Relaxed structures: Fm-3m Au(100) on Immm Na2PtO2(011)

11 cells of Au(100) on 6 of Na2PtO2(011), with [01-2] along [5-11]; the film is strained by +4.1% and +1.0% in the plane and −4.7% along its normal. The learned potential PET-MAD placed the film on the substrate, for up to three pairs of terminations. DFT then relaxed up to 6 Å on each side of the interface, with the rest of the substrate held and the rest of the film rigid, and the same atoms of each slab alone.

The interface (Au66Na60O60Pt30), relaxed in r2SCAN+rVV10:
216
Lattice="-7.8398 5.1972 0 -3.1359 -10.3944 0 0 0 44.8" pbc="T T F"
Na -9.408 -5.184 6.811
Na -6.272 -5.184 6.811
Na -3.136 -5.184 6.811
Na -7.84 0.014 6.811
Na -4.704 0.014 6.811
Na -1.568 0.014 6.811
O -3.138 -8.884 7.433
O -7.841 -3.686 7.433
O -4.706 -3.687 7.433
O -1.57 -3.686 7.433
O -6.274 1.511 7.433
O -3.138 1.511 7.433
Pt -4.707 -7.713 8.036
Pt -9.411 -2.516 8.036
Pt -6.275 -2.516 8.036
Pt -3.139 -2.516 8.036
Pt -7.843 2.682 8.036
Pt -4.707 2.682 8.036
O -6.276 -6.527 8.622
O -3.14 -6.527 8.622
O -7.844 -1.329 8.622
O -4.708 -1.329 8.622
O -1.572 -1.329 8.622
O -6.276 3.868 8.622
Na -3.143 -10.159 9.384
Na -7.847 -4.961 9.384
Na -4.711 -4.961 9.384
Na -1.575 -4.961 9.384
Na -6.279 0.236 9.384
Na -3.143 0.236 9.384
Na -6.273 -7.19 10.808
Na -3.138 -7.19 10.808
Na -7.841 -1.993 10.808
Na -4.705 -1.993 10.808
Na -1.57 -1.993 10.808
Na -6.273 3.204 10.808
O -7.84 -5.64 11.551
O -4.704 -5.64 11.551
O -9.408 -0.443 11.551
O -6.272 -0.443 11.551
O -3.136 -0.443 11.551
O -7.84 4.754 11.551
Pt -9.408 -4.449 12.13
Pt -6.272 -4.449 12.13
Pt -3.136 -4.449 12.13
Pt -7.84 0.749 12.13
Pt -4.704 0.749 12.13
Pt -1.568 0.749 12.13
O -3.136 -8.454 12.708
O -7.84 -3.257 12.708
O -4.704 -3.257 12.708
O -1.568 -3.257 12.708
O -6.272 1.94 12.708
O -3.136 1.94 12.708
Na -7.84 -6.92 13.452
Na -4.704 -6.92 13.452
Na -9.408 -1.723 13.452
Na -6.272 -1.723 13.452
Na -3.136 -1.723 13.452
Na -7.84 3.474 13.452
Na -3.136 -9.156 14.89
Na -7.84 -3.959 14.89
Na -4.704 -3.959 14.89
Na -1.568 -3.959 14.89
Na -6.272 1.238 14.89
Na -3.136 1.238 14.89
O -4.704 -7.622 15.634
O -9.408 -2.425 15.634
O -6.272 -2.425 15.634
O -3.136 -2.425 15.634
O -7.84 2.772 15.634
O -4.704 2.772 15.634
Pt -6.272 -6.431 16.213
Pt -3.136 -6.431 16.213
Pt -7.84 -1.233 16.213
Pt -4.704 -1.233 16.213
Pt -1.568 -1.233 16.213
Pt -6.272 3.964 16.213
O -7.84 -5.239 16.791
O -4.704 -5.239 16.791
O -9.408 -0.042 16.791
O -6.272 -0.042 16.791
O -3.136 -0.042 16.791
O -7.84 5.155 16.791
Na -4.704 -8.902 17.536
Na -9.408 -3.705 17.536
Na -6.272 -3.705 17.536
Na -3.136 -3.705 17.536
Na -7.84 1.492 17.536
Na -4.704 1.492 17.536
Na -7.84 -5.941 18.973
Na -4.704 -5.941 18.973
Na -9.408 -0.744 18.973
Na -6.272 -0.744 18.973
Na -3.136 -0.744 18.973
Na -7.84 4.454 18.973
O -9.408 -4.407 19.718
O -6.272 -4.407 19.718
O -3.136 -4.407 19.718
O -7.84 0.79 19.718
O -4.704 0.79 19.718
O -1.568 0.79 19.718
Pt -3.136 -8.412 20.296
Pt -7.84 -3.215 20.296
Pt -4.704 -3.215 20.296
Pt -1.568 -3.215 20.296
Pt -6.272 1.982 20.296
Pt -3.136 1.982 20.296
O -7.84 -7.224 20.864
O -4.704 -7.227 20.871
O -9.409 -2.03 20.87
O -6.272 -2.028 20.864
O -3.135 -2.028 20.865
O -7.84 3.171 20.864
Na -9.406 -5.676 21.637
Na -6.267 -5.676 21.64
Na -7.841 -0.484 21.638
Na -4.703 -0.482 21.63
Na -1.569 -0.478 21.64
Na -3.135 -5.678 21.65
Na -4.697 -7.926 23.05
Na -9.413 -2.736 23.049
Na -6.265 -2.739 23.029
Na -3.131 -2.735 23.032
Na -7.842 2.46 23.024
Na -4.691 2.46 23.025
O -6.267 -6.408 23.839
O -7.841 -1.224 23.83
O -4.7 -1.216 23.813
O -1.555 -1.219 23.836
O -6.263 3.989 23.832
O -3.135 -6.425 23.866
Pt -7.83 -5.217 24.38
Pt -4.696 -5.216 24.367
Pt -9.409 -0.031 24.367
Pt -6.271 -0.036 24.355
Pt -3.13 -0.029 24.354
Pt -7.834 5.171 24.385
O -4.71 -9.255 24.887
O -9.398 -4.052 24.899
O -6.256 -4.044 24.882
O -3.129 -4.048 24.877
O -7.838 1.134 24.877
O -4.703 1.132 24.881
Na -6.274 2.599 25.627
Na -6.331 -7.758 25.703
Na -7.808 -2.57 25.699
Na -1.526 -2.58 25.709
Na -4.669 -2.49 25.713
Na -3.153 -7.828 25.781
Au -7.158 -5.647 28.137
Au -0.3 -0.018 28.107
Au -4.402 0.538 28.119
Au -2.962 -6.09 28.195
Au -4.866 -3.785 28.246
Au -9.043 -3.3 28.22
Au -2.664 -1.805 28.219
Au -6.633 -1.378 28.17
Au -8.484 0.932 28.166
Au -5.178 -8.008 28.26
Au -6.269 2.885 28.33
Au -5.067 -5.873 30.139
Au -2.747 -3.983 30.11
Au -6.939 -3.515 30.12
Au -8.735 -1.158 30.122
Au -2.346 0.272 30.139
Au -6.452 0.721 30.148
Au -4.159 2.623 30.135
Au -8.39 3.102 30.12
Au -3.184 -8.25 30.185
Au -9.209 -5.384 30.156
Au -4.653 -1.611 30.172
Au -5.262 -7.993 32.106
Au -2.981 -6.095 32.087
Au -7.127 -5.641 32.093
Au -4.842 -3.757 32.081
Au -8.967 -3.27 32.11
Au -2.568 -1.867 32.099
Au -6.7 -1.392 32.107
Au -0.289 0.013 32.103
Au -4.409 0.513 32.103
Au -8.543 0.977 32.085
Au -6.271 2.866 32.077
Au -3.202 -8.238 34.053
Au -5.055 -5.875 34.053
Au -9.189 -5.403 34.053
Au -2.775 -3.985 34.053
Au -6.908 -3.513 34.053
Au -4.628 -1.623 34.053
Au -8.761 -1.151 34.053
Au -2.347 0.267 34.053
Au -6.481 0.739 34.053
Au -4.2 2.629 34.053
Au -8.334 3.102 34.053
Au -5.27 -8.005 36.033
Au -2.989 -6.115 36.033
Au -7.123 -5.643 36.033
Au -4.842 -3.753 36.033
Au -8.976 -3.28 36.033
Au -2.562 -1.863 36.033
Au -6.695 -1.391 36.033
Au -0.281 0.027 36.033
Au -4.415 0.499 36.033
Au -8.549 0.972 36.033
Au -6.268 2.862 36.033
Au -3.202 -8.241 37.973
Au -5.055 -5.878 37.973
Au -9.189 -5.406 37.973
Au -2.774 -3.989 37.973
Au -6.908 -3.516 37.973
Au -4.627 -1.626 37.973
Au -8.761 -1.154 37.973
Au -2.346 0.264 37.973
Au -6.48 0.736 37.973
Au -4.2 2.626 37.973
Au -8.333 3.099 37.973

The strained slab of Fm-3m Au(100) alone (Au66), relaxed in r2SCAN+rVV10:
66
Lattice="-7.8398 5.1972 0 -3.1359 -10.3944 0 0 0 23.04" pbc="T T F"
Au -5.268 -8 6.659
Au -2.987 -6.111 6.659
Au -7.121 -5.638 6.659
Au -4.84 -3.748 6.659
Au -8.974 -3.276 6.659
Au -2.559 -1.858 6.659
Au -6.693 -1.386 6.659
Au -0.279 0.032 6.659
Au -4.412 0.504 6.659
Au -8.546 0.977 6.659
Au -6.265 2.866 6.659
Au -3.201 -8.237 8.584
Au -5.054 -5.875 8.584
Au -9.188 -5.402 8.584
Au -2.773 -3.985 8.584
Au -6.907 -3.512 8.584
Au -4.626 -1.622 8.584
Au -8.76 -1.15 8.584
Au -2.346 0.268 8.584
Au -6.479 0.74 8.584
Au -4.199 2.63 8.584
Au -8.332 3.103 8.584
Au -5.268 -8 10.545
Au -2.987 -6.11 10.545
Au -7.121 -5.638 10.545
Au -4.84 -3.748 10.545
Au -8.974 -3.276 10.545
Au -2.56 -1.858 10.545
Au -6.693 -1.386 10.545
Au -0.279 0.032 10.545
Au -4.413 0.504 10.545
Au -8.546 0.977 10.545
Au -6.266 2.867 10.545
Au -3.201 -8.236 12.506
Au -5.054 -5.874 12.506
Au -9.188 -5.402 12.506
Au -2.773 -3.984 12.506
Au -6.907 -3.512 12.506
Au -4.626 -1.622 12.506
Au -8.76 -1.149 12.506
Au -2.346 0.268 12.506
Au -6.48 0.741 12.506
Au -4.199 2.631 12.506
Au -8.333 3.103 12.506
Au -5.269 -8.004 14.486
Au -2.988 -6.114 14.486
Au -7.122 -5.641 14.486
Au -4.841 -3.752 14.486
Au -8.975 -3.279 14.486
Au -2.561 -1.862 14.486
Au -6.694 -1.389 14.486
Au -0.28 0.028 14.486
Au -4.414 0.501 14.486
Au -8.547 0.973 14.486
Au -6.267 2.863 14.486
Au -3.201 -8.239 16.427
Au -5.054 -5.877 16.427
Au -9.187 -5.405 16.427
Au -2.773 -3.987 16.427
Au -6.907 -3.515 16.427
Au -4.626 -1.625 16.427
Au -8.76 -1.152 16.427
Au -2.345 0.265 16.427
Au -6.479 0.737 16.427
Au -4.198 2.627 16.427
Au -8.332 3.1 16.427
